Relaxed crystal structures

PdCl2 (C2/m), relaxed in r2SCAN:
{"group": "C2/m", "cell": {"a": 11.638, "b": 3.38, "c": 3.817, "beta": 98.73}, "sites": [["Pd", "2a", 0, 0, 0], ["Cl", "4i", 0.1294, 0.5, 0.2024]]}

Na2PdTe (P-3m1), relaxed in r2SCAN+rVV10:
{"group": "P-3m1", "cell": {"a": 4.975, "c": 5.089}, "sites": [["Te", "1a", 0, 0, 0], ["Pd", "1b", 0, 0, 0.5], ["Na", "2d", "1/3", "2/3", 0.2557]]}

PdCl2 (C2/m), relaxed in r2SCAN+rVV10:
{"group": "C2/m", "cell": {"a": 13.84, "b": 3.374, "c": 7.671, "beta": 130.23}, "sites": [["Pd", "4i", 0.1438, 0, 0.0415], ["Cl", "4i", 0.2598, 0.5, 0.3074], ["Cl", "4i", 0.0293, 0.5, 0.7742]]}

PdBrCl (P21/m), relaxed in r2SCAN+rVV10:
{"group": "P2_1/m", "cell": {"a": 6.927, "b": 3.46, "c": 6.673, "beta": 111.71}, "sites": [["Pd", "2e", 0.2469, 0.25, 0.9827], ["Br", "2e", 0.3248, 0.75, 0.2566], ["Cl", "2e", 0.1702, 0.75, 0.7293]]}

PdBrCl (P-1), relaxed in r2SCAN+rVV10:
{"group": "P-1", "cell": {"a": 3.91, "b": 6.924, "c": 6.538, "alpha": 105.85, "beta": 89.23, "gamma": 62.61}, "sites": [["Pd", "2i", -0.0008, 0.2561, -0.0005], ["Br", "2i", 0.8904, 0.0983, 0.2684], ["Cl", "2i", 0.8969, 0.5927, 0.2582]]}

Pd2BrCl3 (P1), relaxed in r2SCAN+rVV10:
{"group": "P1", "cell": {"a": 3.841, "b": 6.827, "c": 6.456, "alpha": 105.21, "beta": 88.73, "gamma": 63.07}, "sites": [["Pd", "1a", 0, 0.253, 0], ["Pd", "1a", 0.0005, 0.7473, 0.0005], ["Br", "1a", 0.8973, 0.0954, 0.278], ["Cl", "1a", 0.0986, 0.9121, 0.7478], ["Cl", "1a", 0.9019, 0.5888, 0.2574], ["Cl", "1a", 0.0964, 0.4111, 0.7383]]}

PdBrCl (P-1), relaxed in rev-vdW-DF2:
{"group": "P-1", "cell": {"a": 4.025, "b": 6.974, "c": 6.484, "alpha": 106.18, "beta": 89.26, "gamma": 62.12}, "sites": [["Pd", "2i", -0.0001, 0.2561, -0.0006], ["Br", "2i", 0.8827, 0.1025, 0.2713], ["Cl", "2i", 0.8902, 0.5966, 0.2608]]}

PdBrCl (P21), relaxed in r2SCAN+rVV10:
{"group": "P2_1", "cell": {"a": 5.741, "b": 3.895, "c": 6.637, "beta": 107.77}, "sites": [["Pd", "2a", 0.0002, 0, 0.2436], ["Cl", "2a", 0.2499, 0.244, 0.0637], ["Br", "2a", 0.7351, 0.7521, 0.4301]]}

PdBrCl (R-3), relaxed in r2SCAN+rVV10:
{"group": "R-3", "cell": {"a": 13.361, "c": 8.671}, "sites": [["Pd", "18f", 0.1637, 0.1091, 0.1632], ["Br", "18f", 0.2797, 0.057, -0.0027], ["Cl", "18f", 0.8374, 0.892, 0.3164]]}
